Relaxed structures from a DFT study of the C11b MoSi2(110) / C11b WSi2(110) junction

They can include metastable forms and reference structures, such as a clean host or a free molecule. Learned potentials proposed many of the starting structures, and made any amorphous part.

The stack (5 Mo, 20 Si and 5 W atoms), relaxed in r2SCAN under constraints:
30
Lattice="4.516 0 0 2.239 3.9219 0 0 0 34" pbc="T T F"
Si 1.113 0.646 6.5
Mo 3.377 1.961 6.5
Si 5.642 3.276 6.5
Mo 0 0 8.764
Si 2.265 1.315 8.764
Si 4.49 2.607 8.764
Si 1.113 0.646 11.024
Mo 3.378 1.96 11.028
Si 5.642 3.275 11.024
Si 2.264 1.314 13.287
Si 4.491 2.607 13.288
Mo 2.239 3.921 13.294
Si 1.114 0.646 15.55
Mo 3.377 1.96 15.557
Si 5.641 3.274 15.55
Si 2.262 1.312 17.818
Si 4.494 2.608 17.818
W 2.239 3.921 17.826
Si 1.119 0.648 20.092
W 3.378 1.96 20.097
Si 5.638 3.272 20.093
Si 2.262 1.311 22.365
Si 4.495 2.608 22.365
W 2.24 3.92 22.364
Si 1.117 0.647 24.631
W 3.379 1.96 24.631
Si 5.641 3.273 24.631
Si 2.263 1.312 26.902
Si 4.495 2.607 26.902
W 2.241 3.921 26.902

One of the parted halves (5 Mo and 10 Si atoms), relaxed in r2SCAN with the first 6 atoms held:
15
Lattice="4.516 0 0 2.239 3.9219 0 0 0 34" pbc="T T F"
Si 1.113 0.646 6.5
Mo 3.377 1.961 6.5
Si 5.642 3.276 6.5
Mo 0 0 8.764
Si 2.265 1.315 8.764
Si 4.49 2.607 8.764
Si 1.118 0.649 11.03
Mo 3.377 1.961 11.015
Si 5.637 3.272 11.029
Si 2.268 1.315 13.311
Si 4.488 2.604 13.309
Mo 2.239 3.921 13.262
Si 1.093 0.637 15.547
Mo 3.377 1.96 15.454
Si 5.661 3.282 15.546

One of the parted halves (10 Si and 5 W atoms), relaxed in r2SCAN with the first 6 atoms held:
15
Lattice="4.516 0 0 2.239 3.9219 0 0 0 34" pbc="T T F"
Si 1.117 0.647 24.631
W 3.379 1.96 24.631
Si 5.641 3.273 24.631
Si 2.263 1.312 26.902
Si 4.495 2.607 26.902
W 2.241 3.921 26.902
Si 2.291 1.325 17.787
Si 4.465 2.591 17.789
W 2.239 3.919 17.942
Si 1.118 0.647 20.072
W 3.378 1.958 20.127
Si 5.638 3.27 20.072
Si 2.256 1.307 22.359
Si 4.501 2.611 22.36
W 2.24 3.92 22.376
